Relaxed surfaces of SrDy2Al2O7 (I4/mmm)

Miller indices refer to the conventional cell with roughly a = 3.7 Å, c = 19.5 Å. A slab's termination, or an adsorbate's site, needn't be the most stable one. Unless it was free, the lattice is the bulk crystal's, which may come from another functional.

A (001) slab (4 Al, 4 Dy, 14 O and 2 Sr atoms), relaxed in r2SCAN with the first 11 atoms held:
24
Lattice="3.6888 0 0 0 3.6888 0 0 0 32.9923" pbc="T T F"
Dy 0 0 12.02
O 1.844 0 13.495
O 0 1.844 13.495
Al 1.844 1.844 13.679
Sr 0 0 15.557
O 1.844 1.844 15.557
Al 1.844 1.844 17.435
O 1.844 0 17.619
O 0 1.844 17.619
Dy 0 0 19.094
O 1.844 1.844 19.544
Al 0 0 7.919
O 1.844 0 7.9
O 0 1.844 7.9
Dy 1.844 1.844 9.31
O 0 0 9.811
O 1.844 1.844 11.559
O 0 0 21.303
Dy 1.844 1.844 21.752
O 1.844 0 23.24
O 0 1.844 23.24
Al 0 0 23.455
Sr 1.844 1.844 25.248
O 0 0 25.327

A (101) slab (12 Al, 12 Dy, 42 O and 6 Sr atoms), relaxed in r2SCAN with the first 26 atoms held:
72
Lattice="7.3776 0 0 -1.8444 9.9085 0 0 0 26.2729" pbc="T T F"
Sr 1.844 9.222 11.324
Sr 5.533 9.222 11.324
O 1.844 1.339 11.708
O 5.533 1.339 11.708
Dy 0 2.788 11.983
Dy 3.689 2.788 11.983
O 0 4.961 12.394
O 3.689 4.961 12.394
O 1.844 6.853 12.753
O 5.533 6.853 12.753
Al 0 7.033 12.787
Al 3.689 7.033 12.787
O 0 8.879 13.136
O 3.689 8.879 13.136
Al 1.844 0.815 13.486
Al 5.533 0.815 13.486
O 0 0.996 13.52
O 3.689 0.996 13.52
O 1.844 2.888 13.879
O 5.533 2.888 13.879
Dy 1.844 5.06 14.29
Dy 5.533 5.06 14.29
O 0 6.51 14.565
O 3.689 6.51 14.565
Sr 1.844 8.535 14.949
Sr 5.533 8.535 14.949
Sr -0.002 0.124 7.822
O 1.769 2.315 8.025
O 5.605 2.322 8.034
Dy 3.685 3.412 8.537
Dy 0 3.538 8.698
O 5.503 7.673 8.807
O 1.862 7.541 9.046
O 3.713 5.505 9.129
O -0.036 5.669 9.077
Al 0.024 7.643 9.208
Al 3.665 7.7 9.216
O -0.044 9.551 9.351
O 3.725 9.575 9.368
Al 1.868 1.445 9.801
Al 5.51 1.461 9.81
O 0.002 1.59 9.88
O 3.686 1.713 9.915
O 1.761 3.561 10.341
O 5.618 3.548 10.36
Dy 5.521 5.745 10.638
Dy 1.863 5.758 10.633
O -0.043 7.328 10.967
O 3.731 7.314 10.959
O 1.888 0.521 15.305
O 5.491 0.535 15.314
Dy -0.018 2.091 15.64
Dy 3.701 2.104 15.635
O 0.083 4.288 15.932
O 3.604 4.3 15.913
O 5.536 6.136 16.358
O 1.842 6.258 16.393
Al -0.023 6.404 16.472
Al 3.712 6.387 16.463
O 0.044 8.206 16.922
O 3.653 8.182 16.905
Al 5.557 0.149 17.057
Al 1.82 0.205 17.065
O 5.509 2.344 17.144
O -0.017 0.307 17.227
O 1.88 2.18 17.195
O 3.719 0.176 17.466
Dy 1.845 4.31 17.575
Dy 5.537 4.436 17.736
O 0.075 5.534 18.248
O 3.617 5.527 18.239
Sr 1.846 7.724 18.451

A (100) slab (12 Al, 12 Dy, 42 O and 6 Sr atoms), relaxed in r2SCAN:
72
Lattice="3.6888 0 0 0 19.4706 0 0 0 24.622" pbc="T T F"
O 1.844 7.634 7.526
O 1.844 11.836 7.526
O 1.844 2.114 7.59
O 0 9.735 7.578
O 1.844 17.356 7.59
Al 0 7.954 7.663
Al 0 11.516 7.663
Sr 0 0 7.805
Dy 0 3.501 7.985
O 0 5.593 8.048
O 0 13.878 8.048
Dy 0 15.969 7.985
Dy 1.844 6.182 9.347
Dy 1.844 13.289 9.347
Sr 1.844 9.735 9.38
O 1.844 0 9.455
O 0 7.744 9.468
O 0 11.726 9.468
Al 1.844 1.863 9.613
O 0 1.962 9.599
O 1.844 3.877 9.58
O 1.844 15.594 9.58
O 0 17.509 9.599
Al 1.844 17.608 9.613
O 1.844 7.659 11.294
Al 0 7.879 11.297
O 0 9.735 11.324
Al 0 11.592 11.297
O 1.844 11.812 11.294
O 1.844 1.978 11.445
O 1.844 17.492 11.445
Sr 0 0 11.519
Dy 0 3.533 11.545
O 0 5.745 11.479
O 0 13.726 11.479
Dy 0 15.937 11.545
O 1.844 3.99 13.142
Dy 1.844 6.202 13.077
Sr 1.844 9.735 13.103
Dy 1.844 13.269 13.077
O 1.844 15.48 13.142
O 0 7.757 13.177
O 0 11.714 13.177
O 1.844 0 13.298
Al 1.844 1.857 13.325
O 0 2.076 13.328
O 0 17.394 13.328
Al 1.844 17.614 13.325
O 0 5.859 15.042
O 1.844 7.774 15.023
Al 0 7.872 15.009
Al 0 11.598 15.009
O 1.844 11.697 15.023
O 0 13.612 15.042
Sr 0 0 15.242
O 1.844 1.991 15.154
O 0 9.735 15.167
O 1.844 17.479 15.154
Dy 0 3.553 15.275
Dy 0 15.917 15.275
O 1.844 4.142 16.574
Dy 1.844 6.234 16.636
Dy 1.844 13.237 16.636
O 1.844 15.328 16.574
Sr 1.844 9.735 16.817
O 1.844 0 17.044
Al 1.844 1.781 16.959
O 0 7.621 17.032
O 0 11.85 17.032
Al 1.844 17.69 16.959
O 0 2.101 17.096
O 0 17.37 17.096

A (110) slab (8 Al, 8 Dy, 28 O and 4 Sr atoms), relaxed in r2SCAN with the first 20 atoms held:
48
Lattice="5.2167 0 0 -2.6084 9.7353 0 0 0 25.8335" pbc="T T F"
O 0 0 11.613
Sr 2.608 0 11.613
Al 0 1.878 11.613
Dy 2.608 3.537 11.613
O 0 3.987 11.613
O 2.608 5.748 11.613
Dy 0 6.198 11.613
Al 2.608 7.857 11.613
O 1.304 2.062 12.917
O 3.913 2.062 12.917
O -1.304 7.674 12.917
O 1.304 7.674 12.917
Sr 0 0 14.221
O 2.608 0 14.221
Al 2.608 1.878 14.221
Dy 0 3.537 14.221
O 2.608 3.987 14.221
O 0 5.748 14.221
Dy 2.608 6.198 14.221
Al 0 7.857 14.221
O 1.026 2.158 7.923
O -1.583 7.577 7.923
Sr 5.214 0 8.705
O 2.609 0 8.873
Al 2.413 1.885 9.029
Al -0.196 7.85 9.029
Dy -0.005 3.597 9.138
O 2.843 3.914 9.122
O 0.235 5.821 9.122
Dy 2.604 6.138 9.138
O 3.954 1.954 10.167
O 1.346 7.782 10.167
O 1.349 2.09 10.437
O -1.259 7.645 10.437
O 3.958 2.09 15.397
O 1.349 7.645 15.397
O 1.346 1.954 15.667
O -1.262 7.782 15.667
Dy 2.604 3.597 16.695
O 0.235 3.914 16.711
O 2.843 5.821 16.711
Dy -0.005 6.138 16.695
Al -0.196 1.885 16.804
Al 2.413 7.85 16.804
O 0.001 0 16.96
Sr 2.606 0 17.129
O 3.634 2.158 17.91
O 1.026 7.577 17.91

A (001) slab (6 Al, 6 Dy, 21 O and 3 Sr atoms), relaxed in r2SCAN with the first 15 atoms held:
36
Lattice="3.6888 0 0 0 3.6888 0 0 0 42.7276" pbc="T T F"
Sr 0 0 15.557
O 1.844 1.844 15.557
Al 1.844 1.844 17.435
O 1.844 0 17.619
O 0 1.844 17.619
Dy 0 0 19.094
O 1.844 1.844 19.544
O 0 0 21.305
Dy 1.844 1.844 21.755
O 1.844 0 23.231
O 0 1.844 23.231
Al 0 0 23.414
O 0 0 25.292
Sr 1.844 1.844 25.292
Al 0 0 27.171
Al 0 0 7.922
O 1.844 0 7.904
O 0 1.844 7.904
Dy 1.844 1.844 9.313
O 0 0 9.814
O 1.844 1.844 11.562
Dy 0 0 12.024
O 1.844 0 13.496
O 0 1.844 13.496
Al 1.844 1.844 13.676
O 1.844 0 27.354
O 0 1.844 27.354
Dy 1.844 1.844 28.83
O 0 0 29.28
O 1.844 1.844 31.039
Dy 0 0 31.488
O 1.844 0 32.976
O 0 1.844 32.976
Al 1.844 1.844 33.192
Sr 0 0 34.984
O 1.844 1.844 35.064
